Relaxed structures from a DFT study of Se on S's site in free-standing monolayer 1T-PtS2

They can include metastable forms and reference structures, such as a clean host or a free molecule. Learned potentials proposed many of the starting structures, and made any amorphous part.

A slab (Pt25S49Se, charge -1, net moment 1 μB), relaxed in HSE06:
75
Lattice="17.6268 0 0 -8.8134 15.2653 0 0 0 18" pbc="T T F"
S 13.953 4.156 7.563
S 5.288 1.014 7.694
S 8.815 1.019 7.667
S 12.354 1.016 7.672
S 3.541 4.075 7.683
S 7.057 4.08 7.661
S 10.558 4.079 7.651
S -1.753 7.112 7.672
S 1.772 7.114 7.688
S 5.29 7.125 7.677
S 8.804 7.129 7.662
S 12.323 7.136 7.651
S -3.526 10.175 7.666
S 0.01 10.17 7.664
S 3.533 10.172 7.674
S 7.051 10.175 7.677
S 10.571 10.166 7.661
S -5.285 13.232 7.694
S -1.757 13.227 7.666
S 1.774 13.225 7.664
S 5.301 13.227 7.688
S 8.818 13.214 7.683
S 1.762 1.018 7.762
S 15.911 1.013 7.755
S 0.028 4.033 7.755
Pt 10.583 -0.001 8.888
Pt 14.109 0.003 8.918
Pt 5.307 3.05 8.91
Pt 8.812 3.052 8.892
Pt 12.326 3.063 8.874
Pt 15.859 3.057 8.934
Pt 0.001 6.098 8.918
Pt 3.533 6.106 8.914
Pt 7.053 6.106 8.896
Pt 10.571 6.109 8.88
Pt 14.087 6.113 8.874
Pt -5.288 9.161 8.892
Pt -1.759 9.153 8.887
Pt 1.767 9.155 8.899
Pt 5.291 9.158 8.904
Pt 8.815 9.157 8.896
Pt -7.039 12.197 8.909
Pt -3.516 12.206 8.899
Pt 0.008 12.208 8.888
Pt 3.531 12.211 8.899
Pt 7.055 12.206 8.914
Pt -5.274 15.257 8.941
Pt -1.753 15.26 8.899
Pt 1.8 3.054 8.973
Pt -8.795 15.232 8.972
S 7.062 2.021 10.135
S 10.574 2.027 10.119
S 14.07 2.058 10.109
S -1.798 5.105 10.108
S 5.302 5.086 10.131
S 8.816 5.085 10.113
S 12.331 5.093 10.094
S -3.519 8.147 10.119
S 3.527 8.146 10.133
S 7.054 8.14 10.128
S 10.58 8.14 10.113
S -0.002 8.151 10.123
S -5.269 11.192 10.135
S -1.751 11.189 10.114
S 1.764 11.194 10.119
S 5.285 11.19 10.133
S 8.823 11.184 10.131
S -3.497 14.231 10.138
S 0.011 14.24 10.114
S 3.517 14.245 10.123
S 3.574 2.027 10.17
S 1.776 5.108 10.155
S -7.019 14.209 10.17
S 7.042 14.227 10.155
Se 0.153 1.949 10.437

A slab (Pt25S49Se, charge -1, net moment 1 μB), relaxed in HSE06:
75
Lattice="17.6268 0 0 -8.8134 15.2653 0 0 0 18" pbc="T T F"
S 10.555 4.081 7.646
S 13.953 4.157 7.564
S 12.319 7.137 7.645
S 5.282 1.017 7.691
S 8.81 1.022 7.663
S 12.348 1.018 7.671
S 3.536 4.078 7.681
S 7.05 4.083 7.657
S -1.758 7.115 7.67
S 1.766 7.117 7.685
S 5.284 7.128 7.673
S 8.799 7.132 7.656
S -3.53 10.178 7.662
S 0.005 10.173 7.66
S 3.528 10.176 7.671
S 7.045 10.178 7.673
S 10.566 10.171 7.656
S -5.291 13.236 7.691
S -1.762 13.23 7.662
S 1.768 13.228 7.661
S 5.296 13.231 7.685
S 8.812 13.218 7.68
S 1.757 1.021 7.762
S 15.905 1.016 7.754
S 0.022 4.036 7.754
Pt 10.577 0.002 8.885
Pt 14.103 0.006 8.916
Pt 5.301 3.053 8.906
Pt 8.807 3.055 8.887
Pt 12.32 3.066 8.872
Pt 15.854 3.059 8.934
Pt -0.004 6.102 8.916
Pt 3.528 6.109 8.91
Pt 7.048 6.109 8.891
Pt 10.566 6.112 8.874
Pt 14.081 6.116 8.871
Pt -1.764 9.157 8.884
Pt 1.761 9.158 8.896
Pt 5.286 9.161 8.899
Pt 8.809 9.16 8.891
Pt 12.334 9.164 8.886
Pt -7.044 12.2 8.906
Pt -3.521 12.21 8.895
Pt 0.002 12.211 8.884
Pt 3.525 12.214 8.896
Pt 7.049 12.209 8.91
Pt -5.28 15.261 8.939
Pt -1.758 15.263 8.896
Pt 1.795 3.058 8.971
Pt 8.825 15.235 8.971
S 7.058 2.024 10.13
S 10.568 2.03 10.116
S 14.064 2.061 10.107
S -1.803 5.109 10.107
S 5.298 5.089 10.127
S 8.811 5.089 10.108
S 12.324 5.097 10.091
S 3.523 8.149 10.129
S 7.049 8.143 10.123
S 10.575 8.143 10.108
S -3.525 8.152 10.116
S -0.007 8.155 10.12
S -5.275 11.194 10.13
S -1.756 11.192 10.11
S 1.758 11.197 10.116
S 5.28 11.193 10.129
S 8.817 11.186 10.127
S -3.503 14.234 10.135
S 0.005 14.243 10.111
S 3.51 14.247 10.12
S 3.57 2.03 10.168
S 1.771 5.111 10.153
S -7.024 14.212 10.168
S 7.036 14.229 10.153
Se 0.147 1.951 10.436

A slab (Pt25S49Se, charge -2), relaxed in HSE06:
75
Lattice="17.6268 0 0 -8.8134 15.2653 0 0 0 18" pbc="T T F"
S 13.702 4.302 7.355
S 12.359 1.014 7.643
S 10.517 4.092 7.607
S -1.749 7.108 7.643
S 12.291 7.164 7.607
S 0.016 10.168 7.649
S 1.779 13.221 7.649
S 5.278 1.014 7.721
S 8.806 1.025 7.654
S 3.535 4.077 7.711
S 7.05 4.096 7.656
S 1.777 7.108 7.701
S 5.276 7.129 7.697
S 8.773 7.147 7.652
S -3.535 10.18 7.654
S 3.534 10.172 7.683
S 7.04 10.184 7.697
S 10.554 10.165 7.656
S -5.29 13.24 7.72
S -1.758 13.227 7.657
S 5.309 13.226 7.7
S 8.813 13.219 7.711
S 1.771 1.013 7.836
S 15.954 1.018 7.809
S 0.045 3.993 7.809
Pt 12.301 3.084 8.803
Pt 10.554 6.119 8.841
Pt 14.056 6.123 8.803
Pt 10.586 0.005 8.864
Pt 14.115 0.02 8.914
Pt -1.755 3.048 8.926
Pt 5.31 3.049 8.929
Pt 8.802 3.057 8.881
Pt -0.011 6.085 8.915
Pt 3.524 6.104 8.941
Pt 7.043 6.112 8.904
Pt -1.762 9.149 8.864
Pt 1.761 9.154 8.901
Pt 5.283 9.162 8.923
Pt 8.805 9.163 8.904
Pt 12.33 9.167 8.881
Pt -7.036 12.196 8.929
Pt -3.512 12.204 8.901
Pt 0.01 12.207 8.875
Pt 3.53 12.216 8.901
Pt 7.052 12.215 8.941
Pt -1.749 15.258 8.901
Pt 1.816 3.041 9.044
Pt -8.776 15.225 9.044
Pt -5.265 15.252 8.99
S 14.062 2.107 10.036
S -1.845 5.086 10.036
S 12.316 5.101 10.027
S 7.065 2.01 10.147
S 10.576 2.025 10.098
S 8.818 5.088 10.098
S -3.517 8.146 10.099
S 7.048 8.143 10.146
S 10.579 8.138 10.098
S -0.017 8.152 10.11
S -5.26 11.195 10.147
S -1.745 11.181 10.1
S 1.757 11.198 10.116
S 0.02 14.239 10.1
S 3.508 14.257 10.11
S 3.603 2.02 10.223
S 1.761 5.114 10.183
S 5.303 5.084 10.151
S 3.516 8.153 10.152
S 5.273 11.198 10.152
S 8.825 11.184 10.151
S -6.998 14.189 10.223
S -3.473 14.217 10.158
S 7.027 14.237 10.183
Se 0.393 1.808 10.645

A slab (Pt25S49Se, charge +2), relaxed in rev-vdW-DF2:
75
Lattice="17.756 0 0 -8.878 15.3771 0 0 0 18" pbc="T T F"
S 5.31 7.149 7.448
S 8.872 7.147 7.439
S -1.779 7.216 7.426
S 1.772 7.184 7.441
S 12.419 7.18 7.425
S 7.093 10.244 7.427
S 5.284 1.012 7.543
S 8.913 1.011 7.54
S 7.09 4.049 7.51
S -0.037 4.108 7.463
S 10.687 4.057 7.539
S 14.229 4.1 7.455
S -3.557 10.289 7.474
S 0.001 10.291 7.482
S 3.547 10.284 7.471
S 10.647 10.274 7.454
S -5.34 13.354 7.536
S -1.776 13.351 7.53
S 1.789 13.358 7.546
S 8.896 13.391 7.535
S 1.675 1.005 7.617
S 12.53 1.01 7.614
S 15.998 0.996 7.599
S 3.494 4.054 7.553
S 5.303 13.405 7.552
Pt -1.777 3.138 8.745
Pt 1.714 3.094 8.733
Pt 12.465 3.102 8.718
Pt 3.535 6.137 8.705
Pt 7.093 6.134 8.702
Pt 10.651 6.137 8.69
Pt -3.552 6.181 8.672
Pt -0.014 6.184 8.683
Pt 1.774 9.237 8.705
Pt 5.32 9.212 8.687
Pt 8.872 9.21 8.677
Pt 12.421 9.232 8.691
Pt -1.78 9.253 8.705
Pt 7.1 12.266 8.715
Pt 3.512 -0.001 8.809
Pt 7.1 0.012 8.774
Pt 10.691 0.006 8.809
Pt 5.291 3.075 8.766
Pt 8.896 3.077 8.758
Pt -3.557 12.315 8.757
Pt 0.003 12.319 8.762
Pt 3.556 12.306 8.769
Pt 10.646 12.294 8.754
Pt 8.826 15.336 8.931
Pt 5.398 15.358 8.93
S -1.787 5.196 9.948
S -3.56 8.207 9.927
S -0.004 8.212 9.938
S 3.548 8.182 9.93
S 7.098 8.183 9.922
S 10.646 8.18 9.915
S 8.861 11.225 9.949
S 3.468 2.072 10.034
S 7.098 2.081 9.996
S 10.724 2.083 10.024
S 1.722 5.143 9.969
S 5.316 5.145 9.983
S 8.874 5.146 9.976
S 12.464 5.145 9.955
S 5.342 11.23 9.958
S -5.338 11.253 9.973
S -1.779 11.277 9.985
S 1.782 11.261 9.986
S -3.558 14.364 10.018
S 0.005 14.37 10.019
S 7.103 14.177 10.102
S -7.099 14.299 10.088
S 3.558 14.325 10.092
S 14.794 1.839 10.419
Se -0.589 1.837 10.575

A slab (Pt25S49Se, charge +1, net moment 1 μB), relaxed in rev-vdW-DF2:
75
Lattice="17.756 0 0 -8.878 15.3771 0 0 0 18" pbc="T T F"
S 7.106 4.099 7.641
S 5.327 7.181 7.642
S 8.877 7.176 7.633
S 12.427 7.173 7.644
S 10.649 10.251 7.644
S 1.76 1.024 7.702
S 5.322 1.018 7.657
S 8.879 1.023 7.655
S 12.439 1.024 7.676
S 15.996 1.036 7.722
S -0.01 4.087 7.706
S 3.551 4.1 7.683
S 10.651 4.095 7.65
S 14.203 4.099 7.664
S -1.775 7.174 7.66
S 1.766 7.173 7.66
S -3.547 10.254 7.656
S 0.004 10.252 7.657
S 3.55 10.252 7.656
S 7.096 10.253 7.651
S -5.327 13.327 7.658
S -1.773 13.329 7.655
S 1.775 13.326 7.666
S 5.331 13.337 7.677
S 8.875 13.327 7.666
Pt 10.649 0.001 8.912
Pt 14.209 0.003 8.945
Pt 1.783 3.08 8.933
Pt 5.335 3.075 8.894
Pt 8.877 3.075 8.895
Pt 12.422 3.084 8.904
Pt 10.647 6.148 8.885
Pt -0.009 6.155 8.924
Pt 3.555 6.156 8.895
Pt 7.106 6.154 8.888
Pt 14.198 6.154 8.9
Pt -1.772 9.229 8.9
Pt 1.775 9.227 8.904
Pt 5.326 9.226 8.897
Pt 8.871 9.222 8.886
Pt 12.426 9.225 8.889
Pt -3.547 12.303 8.899
Pt -0.004 12.299 8.902
Pt 3.55 12.297 8.913
Pt 7.106 12.292 8.905
Pt 10.653 12.295 8.899
Pt -5.326 15.368 8.92
Pt -1.775 15.376 8.902
Pt 15.957 3.091 8.956
Pt 8.88 15.353 8.953
S 7.104 2.05 10.143
S 5.337 5.13 10.136
S 8.874 5.127 10.134
S 12.417 5.137 10.145
S -3.556 8.204 10.136
S 0 8.21 10.149
S 3.553 8.201 10.144
S 7.102 8.198 10.135
S 10.646 8.197 10.124
S -5.326 11.272 10.136
S -1.779 11.275 10.149
S 8.883 11.262 10.145
S -3.544 14.348 10.147
S 3.542 14.347 10.141
S 3.571 2.047 10.16
S 10.646 2.055 10.153
S 14.174 2.06 10.186
S 1.782 5.144 10.162
S -1.795 5.152 10.171
S 1.772 11.273 10.153
S 5.327 11.268 10.154
S -7.089 14.325 10.167
S 7.097 14.324 10.185
S -0.005 14.35 10.152
Se -0.008 2.048 10.367

A slab (Pt25S49Se), relaxed in rev-vdW-DF2:
75
Lattice="17.756 0 0 -8.878 15.3771 0 0 0 18" pbc="T T F"
S 7.103 4.1 7.646
S 10.653 4.1 7.646
S 5.327 7.177 7.646
S 8.878 7.176 7.64
S 12.429 7.177 7.647
S 7.102 10.252 7.647
S 10.654 10.252 7.647
S 1.762 1.033 7.72
S 5.321 1.022 7.667
S 8.878 1.023 7.654
S 12.436 1.022 7.668
S 15.993 1.033 7.722
S -0.001 4.086 7.72
S 3.555 4.103 7.659
S 14.202 4.103 7.66
S -1.771 7.173 7.668
S 1.771 7.172 7.668
S -3.55 10.253 7.654
S 0 10.251 7.658
S 3.55 10.253 7.654
S -5.328 13.333 7.668
S -1.776 13.327 7.658
S 1.776 13.327 7.659
S 5.328 13.334 7.669
S 8.878 13.324 7.661
Pt 3.553 -0.001 8.928
Pt 7.103 -0.001 8.904
Pt 10.652 -0.001 8.904
Pt 14.202 -0.001 8.93
Pt 5.333 3.077 8.903
Pt 8.878 3.076 8.893
Pt 12.422 3.077 8.904
Pt 0 6.155 8.928
Pt 3.557 6.156 8.904
Pt 7.104 6.152 8.889
Pt 10.652 6.152 8.889
Pt 14.2 6.157 8.904
Pt -5.328 9.226 8.894
Pt -1.776 9.228 8.904
Pt 1.776 9.228 8.904
Pt 5.328 9.226 8.894
Pt 8.878 9.224 8.889
Pt -3.55 12.301 8.904
Pt 0 12.302 8.903
Pt 3.55 12.301 8.904
Pt 7.101 12.295 8.905
Pt 10.655 12.295 8.905
Pt 1.798 3.09 8.952
Pt 15.957 3.09 8.954
Pt 8.878 15.352 8.954
S 7.108 2.052 10.145
S 10.647 2.052 10.145
S 5.336 5.13 10.142
S 8.878 5.127 10.135
S 12.421 5.131 10.142
S -3.556 8.206 10.146
S 3.556 8.206 10.146
S 7.104 8.2 10.135
S 10.652 8.2 10.135
S -5.325 11.27 10.146
S -1.775 11.277 10.147
S 1.775 11.277 10.147
S 5.325 11.27 10.146
S 8.878 11.266 10.143
S 0 14.352 10.147
S 3.579 2.054 10.172
S 14.175 2.054 10.174
S 1.793 5.15 10.172
S -1.792 5.151 10.173
S 0 8.213 10.155
S -7.091 14.326 10.173
S -3.542 14.347 10.155
S 3.541 14.346 10.156
S 7.091 14.326 10.174
Se 0.001 2.051 10.36

A slab (Pt25S49Se, charge -1, net moment 1 μB), relaxed in rev-vdW-DF2:
75
Lattice="17.756 0 0 -8.878 15.3771 0 0 0 18" pbc="T T F"
S 7.106 4.103 7.629
S 10.654 4.102 7.644
S 14.183 4.113 7.64
S 5.319 7.179 7.632
S 8.88 7.175 7.618
S 12.429 7.175 7.644
S 10.653 10.247 7.629
S -0.001 10.253 7.644
S 3.553 10.251 7.642
S 7.095 10.257 7.632
S 1.774 13.327 7.644
S 1.759 1.035 7.721
S 5.326 1.021 7.669
S 8.875 1.025 7.654
S 12.431 1.023 7.654
S 15.997 1.029 7.72
S 0.005 4.084 7.72
S 3.548 4.101 7.654
S -1.773 7.175 7.654
S 1.777 7.172 7.659
S -3.552 10.254 7.654
S -5.324 13.329 7.669
S -1.779 13.329 7.658
S 5.331 13.328 7.659
S 8.876 13.33 7.654
Pt 7.104 -0.001 8.906
Pt 5.344 3.076 8.899
Pt 8.871 3.075 8.891
Pt 12.429 3.073 8.896
Pt 7.109 6.15 8.875
Pt -3.549 6.152 8.896
Pt 0.002 6.153 8.922
Pt 3.557 6.154 8.896
Pt 10.647 6.154 8.882
Pt -5.33 9.232 8.891
Pt -1.771 9.226 8.895
Pt 1.777 9.227 8.894
Pt 5.328 9.225 8.882
Pt 8.882 9.221 8.875
Pt -7.094 12.287 8.899
Pt -3.549 12.301 8.906
Pt 0.004 12.299 8.894
Pt 3.551 12.301 8.894
Pt 7.103 12.296 8.896
Pt -5.319 15.373 8.928
Pt 1.778 15.374 8.895
Pt 5.326 15.374 8.922
Pt 1.796 3.088 8.954
Pt 15.964 3.085 8.951
Pt 8.877 15.353 8.954
S 10.659 2.045 10.139
S 5.339 5.129 10.131
S 8.877 5.125 10.128
S 12.429 5.126 10.131
S -3.544 8.199 10.139
S 0.001 8.212 10.147
S 3.561 8.203 10.137
S 7.108 8.198 10.118
S 10.654 8.202 10.128
S -1.765 11.271 10.143
S 1.778 11.275 10.137
S 5.33 11.267 10.137
S 8.882 11.264 10.131
S 0.01 14.345 10.143
S 3.542 14.346 10.147
S 3.582 2.049 10.17
S 7.107 2.043 10.156
S 14.177 2.052 10.167
S -1.791 5.149 10.167
S 1.802 5.145 10.174
S -5.318 11.276 10.156
S -7.086 14.326 10.17
S -3.539 14.345 10.166
S 7.099 14.319 10.174
Se 0.03 2.033 10.382

A slab (Pt25S49Se, charge -2), relaxed in r2SCAN+rVV10:
75
Lattice="17.6178 0 0 -8.8089 15.2574 0 0 0 18" pbc="T T F"
S 13.959 4.146 7.544
S 8.808 1.015 7.648
S 7.068 4.091 7.612
S 10.591 4.081 7.617
S 5.288 7.119 7.645
S 8.808 7.121 7.623
S 12.332 7.097 7.617
S 10.562 10.143 7.612
S -3.522 10.174 7.648
S 0.009 10.169 7.643
S 3.526 10.17 7.642
S 7.049 10.17 7.644
S -1.759 13.222 7.646
S 1.769 13.217 7.643
S 1.755 1.021 7.73
S 5.283 1.018 7.684
S 12.345 1.017 7.651
S 15.891 1.018 7.722
S 0.017 4.038 7.721
S 3.539 4.057 7.651
S -1.755 7.109 7.65
S 1.769 7.112 7.659
S -5.286 13.225 7.684
S 5.296 13.221 7.659
S 8.827 13.216 7.651
Pt 10.576 0.003 8.889
Pt 14.1 0.001 8.913
Pt 8.796 3.045 8.884
Pt -1.763 3.053 8.931
Pt 5.318 3.054 8.909
Pt 12.333 3.056 8.878
Pt 0.002 6.098 8.913
Pt 3.531 6.098 8.903
Pt 7.05 6.101 8.883
Pt 10.572 6.102 8.871
Pt 14.091 6.1 8.878
Pt -1.761 9.148 8.888
Pt -5.286 9.169 8.884
Pt 1.766 9.151 8.894
Pt 5.291 9.151 8.89
Pt 8.812 9.153 8.883
Pt -3.517 12.2 8.905
Pt 0.004 12.204 8.892
Pt 3.529 12.204 8.894
Pt 7.055 12.202 8.903
Pt 10.584 12.177 8.908
Pt -5.281 15.255 8.943
Pt -1.753 15.255 8.905
Pt 1.786 3.059 8.959
Pt 8.814 15.232 8.96
S 10.577 2.035 10.14
S 14.075 2.048 10.133
S -1.783 5.096 10.132
S 5.299 5.09 10.142
S 8.811 5.079 10.115
S 12.33 5.087 10.118
S -3.521 8.131 10.139
S 0.001 8.146 10.142
S 3.529 8.145 10.144
S 7.053 8.134 10.139
S 10.577 8.139 10.115
S -1.752 11.181 10.137
S 1.768 11.185 10.139
S 5.282 11.18 10.144
S 8.812 11.175 10.142
S 0.011 14.236 10.137
S 3.517 14.235 10.142
S 3.531 2.022 10.199
S 7.044 2.012 10.172
S 1.776 5.102 10.167
S -5.268 11.203 10.172
S -7.033 14.24 10.199
S -3.505 14.23 10.165
S 7.04 14.22 10.167
Se 0.15 1.947 10.456

A slab (Pt25S49Se, charge -2), relaxed in rev-vdW-DF2:
75
Lattice="17.756 0 0 -8.878 15.3771 0 0 0 18" pbc="T T F"
S 12.43 1.027 7.648
S 3.538 4.105 7.649
S 7.109 4.099 7.622
S 14.186 4.112 7.636
S -1.777 7.174 7.649
S 5.311 7.183 7.632
S 8.883 7.173 7.613
S 3.555 10.249 7.645
S 10.659 10.247 7.621
S -0.006 10.253 7.634
S 7.088 10.261 7.631
S 1.771 13.331 7.634
S 8.868 13.337 7.648
S 1.749 1.041 7.715
S 5.33 1.018 7.657
S 8.872 1.027 7.661
S 16 1.029 7.727
S 0.006 4.082 7.728
S 10.65 4.102 7.654
S 1.777 7.169 7.665
S 12.426 7.178 7.654
S -3.556 10.255 7.661
S -5.319 13.328 7.657
S -1.783 13.331 7.661
S 5.334 13.329 7.664
Pt 7.1 0 8.908
Pt 5.352 3.07 8.893
Pt 8.869 3.078 8.896
Pt 12.436 3.07 8.897
Pt -3.544 6.148 8.898
Pt 7.119 6.144 8.872
Pt 0.004 6.153 8.928
Pt 3.557 6.152 8.898
Pt 10.645 6.156 8.889
Pt -1.763 9.22 8.896
Pt 1.778 9.226 8.896
Pt 5.328 9.225 8.883
Pt 8.892 9.215 8.871
Pt 12.422 9.233 8.896
Pt -7.085 12.283 8.892
Pt -3.553 12.304 8.908
Pt 0.013 12.294 8.891
Pt 3.552 12.3 8.895
Pt 7.104 12.296 8.897
Pt -5.311 15.368 8.921
Pt 1.787 15.369 8.895
Pt 5.327 15.372 8.927
Pt 1.798 3.087 8.955
Pt 15.963 3.085 8.956
Pt 8.879 15.351 8.955
S 10.672 2.037 10.142
S 5.347 5.124 10.123
S 8.882 5.123 10.141
S 12.443 5.118 10.138
S -3.53 8.192 10.142
S 3.574 8.195 10.146
S 7.114 8.195 10.112
S 10.658 8.2 10.141
S -1.752 11.265 10.14
S 1.78 11.274 10.14
S 5.344 11.26 10.145
S 8.889 11.26 10.122
S 0.022 14.337 10.14
S 3.59 2.046 10.161
S 7.114 2.042 10.163
S 14.178 2.052 10.173
S -1.791 5.148 10.173
S 1.814 5.135 10.185
S 0.003 8.212 10.153
S -5.314 11.271 10.162
S -7.08 14.32 10.16
S -3.535 14.342 10.172
S 3.544 14.344 10.152
S 7.113 14.313 10.184
Se 0.036 2.029 10.387
